Relaxed structures: Imm2 SrSi6N8(110) on P63/mmc AgAlO2(11-20)

2 cells of SrSi6N8(110) on 1 of AgAlO2(11-20), with [001] along [1-100]; the film is strained by +3.4% and +0.6% in the plane and −0.9% along its normal. The learned potential PET-MAD placed the film on the substrate, for up to three pairs of terminations. DFT then relaxed up to 6 Å on each side of the interface, with the rest of the substrate held and the rest of the film rigid, and the same atoms of each slab alone.

The interface (26 Ag, 26 Al, 64 N, 52 O, 48 Si and 8 Sr atoms), relaxed in r2SCAN+rVV10:
224
Lattice="4.9696 0 0 0 12.2236 0 0 0 56" pbc="T T F"
Ag 3.475 3.053 6.805
Ag 1.503 9.163 6.806
O 3.514 0.934 6.867
O 3.511 5.17 6.872
O 1.46 7.045 6.868
O 1.459 11.281 6.874
Al 0.001 6.108 7.17
Al 0.001 12.221 7.171
Al 2.485 6.11 8.226
Al 2.485 12.222 8.225
Ag 0.902 3.055 8.302
Ag 4.072 9.167 8.302
O 0.892 0.98 8.389
O 0.891 5.129 8.389
O 4.079 7.09 8.387
O 4.079 11.242 8.39
Al 4.969 0 9.846
O 3.331 0.947 9.77
Ag 3.35 3.056 9.752
O 3.33 5.163 9.772
Al 4.969 6.112 9.845
O 1.64 7.058 9.77
Ag 1.623 9.167 9.752
O 1.639 11.276 9.771
Al 2.484 0.001 11.199
O 0.833 0.955 11.234
Ag 0.843 3.057 11.207
O 0.832 5.155 11.235
Al 2.485 6.112 11.199
O 4.137 7.067 11.235
Ag 4.129 9.168 11.207
O 4.136 11.268 11.235
Al 0 0 12.654
O 3.313 0.954 12.654
Ag 3.313 3.056 12.654
O 3.313 5.158 12.654
Al 0 6.112 12.654
O 1.657 7.065 12.654
Ag 1.657 9.168 12.654
O 1.657 11.27 12.654
Al 2.485 0 14.088
O 0.828 0.954 14.088
Ag 0.828 3.056 14.088
O 0.828 5.158 14.088
Al 2.485 6.112 14.088
O 4.141 7.065 14.088
Ag 4.141 9.168 14.088
O 4.141 11.27 14.088
Al 0 0 15.523
O 3.313 0.954 15.523
Ag 3.313 3.056 15.523
O 3.313 5.158 15.523
Al 0 6.112 15.523
O 1.657 7.065 15.523
Ag 1.657 9.168 15.523
O 1.657 11.27 15.523
Al 2.485 0 16.958
O 0.828 0.954 16.958
Ag 0.828 3.056 16.958
O 0.828 5.158 16.958
Al 2.485 6.112 16.958
O 4.141 7.065 16.958
Ag 4.141 9.168 16.958
O 4.141 11.27 16.958
Al 0 0 18.392
O 3.313 0.954 18.392
Ag 3.313 3.056 18.392
O 3.313 5.158 18.392
Al 0 6.112 18.392
O 1.657 7.065 18.392
Ag 1.657 9.168 18.392
O 1.657 11.27 18.392
Al 2.453 0.015 19.773
O 0.803 0.979 19.784
Ag 0.825 3.089 19.846
O 0.866 5.189 19.848
Al 2.518 6.143 19.838
O 4.17 7.084 19.825
O 4.106 11.287 19.86
Ag 4.123 9.181 19.952
Al 4.916 0.092 21.214
O 3.247 1.031 21.174
O 1.584 11.285 21.227
Ag 3.297 3.103 21.315
O 3.391 5.17 21.27
Al 0.07 6.172 21.27
O 1.739 7.091 21.314
Ag 1.612 9.179 21.536
Al 2.407 0.015 22.504
O 0.858 1.101 22.548
O 0.957 5.228 22.715
Al 2.643 6.094 22.711
O 4.221 7.109 22.667
Ag 0.802 3.176 22.782
O 4.087 11.653 22.788
Ag 3.835 9.494 23.647
Al 0.134 0.291 24.074
Al 0.145 6.331 24.054
O 1.707 11.494 24.07
O 3.662 5.117 24.179
Ag 3.175 2.833 24.27
O 1.889 6.697 24.414
Ag 1.277 9.11 24.547
N 1.424 1.439 25.148
O 3.89 0.186 25.358
Si 3.04 6.032 25.49
Si 2.295 12.174 25.52
N 4.383 7.066 25.665
Si 3.866 8.671 26.085
N 4.313 3.019 26.231
Si 0.871 2.49 26.298
N 2.209 8.645 26.526
N 2.628 5.264 26.887
N 1.782 11.473 26.924
Si 3.341 3.816 27.374
Si 1.394 9.893 27.39
N 4.646 9.383 27.517
N 1.871 2.87 27.581
Sr 1.128 6.845 28.226
Sr 3.512 0.46 28.484
N 4.272 3.526 28.896
Si 3.703 9.148 29.037
N 1.984 9.577 29.012
Si 1.002 3.007 29.093
N 1.22 1.407 29.531
N 3.887 7.544 29.522
N 1.808 4.189 30.127
N 4.388 10.351 30.132
Si 3.512 3.841 30.455
Si 1.098 9.927 30.47
Si 1.078 0.716 31.005
Si 3.563 6.827 31.005
N 4.314 5.241 31.15
N 1.83 11.353 31.15
N 4.31 0.55 31.354
N 1.825 6.662 31.354
Si 1.081 5.074 31.499
Si 3.566 11.186 31.499
Si 3.52 1.968 32.005
Si 1.035 8.08 32.005
N 1.831 1.581 32.353
N 4.315 7.693 32.353
N 1.393 4.365 32.981
N 3.877 10.477 32.981
Si 1.078 2.782 33.417
Si 3.563 8.893 33.417
N 4.315 2.406 33.499
N 1.83 8.518 33.499
Sr 3.549 5.46 34.221
Sr 1.064 11.572 34.221
N 1.833 2.389 34.948
N 4.318 8.501 34.948
Si 3.566 2.016 35.034
Si 1.081 8.128 35.034
N 3.878 0.433 35.472
N 1.393 6.545 35.472
N 4.319 3.217 36.095
N 1.835 9.329 36.095
Si 1.039 2.827 36.441
Si 3.524 8.939 36.441
Si 1.078 5.832 36.95
Si 3.563 11.943 36.95
N 1.83 4.245 37.094
N 4.314 10.357 37.094
N 4.31 5.666 37.299
N 1.825 11.778 37.299
Si 3.566 4.078 37.444
Si 1.081 10.19 37.444
Si 1.035 0.972 37.95
Si 3.52 7.084 37.95
N 4.315 0.585 38.297
N 1.831 6.697 38.297
N 3.877 3.369 38.926
N 1.393 9.481 38.926
N 1.83 1.41 39.444
Si 3.563 1.786 39.361
N 4.315 7.522 39.444
Si 1.078 7.898 39.361
Sr 1.064 4.464 40.165
Sr 3.549 10.576 40.165
N 4.318 1.393 40.893
N 1.833 7.505 40.893
Si 1.081 1.02 40.979
Si 3.566 7.132 40.979
N 3.878 5.549 41.417
N 1.393 11.661 41.417
N 1.835 2.221 42.04
N 4.319 8.333 42.04
Si 3.524 1.831 42.386
Si 1.039 7.943 42.386
Si 3.563 4.835 42.895
Si 1.078 10.947 42.895
N 4.314 3.249 43.039
N 1.83 9.361 43.039
N 1.825 4.67 43.243
N 4.31 10.782 43.243
Si 1.081 3.082 43.389
Si 3.566 9.194 43.389
Si 1.04 6.087 43.898
Si 3.525 12.199 43.898
N 4.324 5.696 44.259
N 1.839 11.808 44.259
N 1.388 2.388 44.872
N 3.872 8.499 44.872
Si 1.085 0.791 45.306
Si 3.57 6.903 45.306
N 4.337 0.39 45.363
N 1.852 6.501 45.363
Sr 3.613 3.395 46.089
Sr 1.129 9.506 46.089
N 1.884 0.566 46.878
N 4.369 6.678 46.878
Si 3.627 0.226 46.975
Si 1.143 6.338 46.975
N 1.397 4.717 47.446
N 3.882 10.829 47.446
N 4.367 1.503 47.783
N 1.882 7.615 47.783
Si 1.002 1.455 48.076
Si 3.487 7.567 48.076
Si 1.596 4.026 48.944
Si 4.081 10.138 48.944
N 1.77 2.414 49.174
N 4.255 8.526 49.174

The strained slab of Imm2 SrSi6N8(110) alone (64 N, 48 Si and 8 Sr atoms), relaxed in r2SCAN+rVV10:
120
Lattice="4.9696 0 0 0 12.2236 0 0 0 38.4" pbc="T T F"
N 1.805 1.532 7.288
N 4.291 7.644 7.289
Si 3.961 6.04 7.416
Si 1.479 12.152 7.416
Si 0.998 2.483 8.35
Si 3.483 8.596 8.35
N 4.36 2.454 8.6
N 1.876 8.567 8.599
N 3.891 5.335 8.914
N 1.406 11.447 8.915
Si 3.62 3.728 9.419
Si 1.136 9.841 9.419
N 1.872 3.405 9.524
N 4.358 9.517 9.524
Sr 3.502 0.527 10.261
Sr 1.016 6.639 10.259
N 4.328 3.583 11.031
N 1.843 9.695 11.031
Si 1.072 3.172 11.094
Si 3.557 9.284 11.094
N 1.371 1.571 11.517
N 3.856 7.683 11.517
N 1.827 4.377 12.143
N 4.312 10.489 12.143
Si 3.514 3.986 12.502
Si 1.029 10.098 12.502
Si 1.062 0.883 13.008
Si 3.547 6.995 13.008
N 4.298 5.409 13.152
N 1.813 11.521 13.152
N 4.294 0.718 13.357
N 1.809 6.83 13.357
Si 1.065 5.241 13.502
Si 3.55 11.353 13.502
Si 3.504 2.135 14.008
Si 1.019 8.247 14.008
N 1.815 1.749 14.355
N 4.299 7.861 14.355
N 1.376 4.532 14.984
N 3.861 10.644 14.984
Si 1.062 2.949 15.419
Si 3.547 9.061 15.419
N 4.299 2.573 15.501
N 1.814 8.685 15.501
Sr 3.533 5.628 16.223
Sr 1.048 11.74 16.223
Si 3.55 2.184 17.037
N 1.817 2.557 16.95
Si 1.065 8.296 17.037
N 4.302 8.668 16.95
N 3.861 0.601 17.475
N 1.377 6.712 17.475
N 4.303 3.385 18.098
N 1.819 9.497 18.098
Si 1.023 2.995 18.444
Si 3.508 9.107 18.444
Si 1.062 5.999 18.952
Si 3.547 12.111 18.952
N 1.813 4.413 19.097
N 4.298 10.525 19.097
N 4.294 5.834 19.301
N 1.809 11.946 19.301
Si 3.55 4.245 19.447
Si 1.065 10.357 19.447
Si 1.019 1.139 19.952
Si 3.504 7.251 19.952
N 4.299 0.753 20.3
N 1.815 6.865 20.3
N 3.861 3.536 20.928
N 1.376 9.648 20.928
N 1.814 1.577 21.446
Si 3.547 1.953 21.364
N 4.299 7.689 21.446
Si 1.062 8.065 21.364
Sr 1.048 4.632 22.168
Sr 3.533 10.744 22.168
N 4.302 1.561 22.895
N 1.817 7.673 22.895
Si 1.065 1.188 22.981
Si 3.55 7.3 22.981
N 3.861 5.716 23.419
N 1.377 11.828 23.419
N 1.819 2.389 24.042
N 4.303 8.501 24.042
Si 3.508 1.999 24.389
Si 1.023 8.111 24.389
Si 3.547 5.003 24.897
Si 1.062 11.115 24.897
N 4.298 3.417 25.041
N 1.813 9.529 25.041
N 1.809 4.838 25.246
N 4.294 10.95 25.246
Si 1.065 3.249 25.391
Si 3.55 9.361 25.391
Si 3.509 0.142 25.9
Si 1.024 6.254 25.9
N 4.307 5.864 26.261
N 1.823 11.975 26.261
N 1.371 2.555 26.875
N 3.856 8.667 26.875
Si 1.069 0.959 27.308
Si 3.554 7.071 27.308
N 4.321 0.557 27.366
N 1.836 6.669 27.366
Sr 3.597 3.562 28.091
Sr 1.113 9.674 28.091
N 1.868 0.734 28.88
N 4.353 6.846 28.88
Si 3.611 0.393 28.978
Si 1.126 6.505 28.978
N 1.381 4.884 29.449
N 3.866 10.996 29.449
N 4.35 1.67 29.785
N 1.866 7.782 29.785
Si 0.986 1.622 30.079
Si 3.471 7.734 30.079
Si 1.58 4.194 30.946
Si 4.065 10.306 30.946
N 1.754 2.582 31.177
N 4.239 8.694 31.177
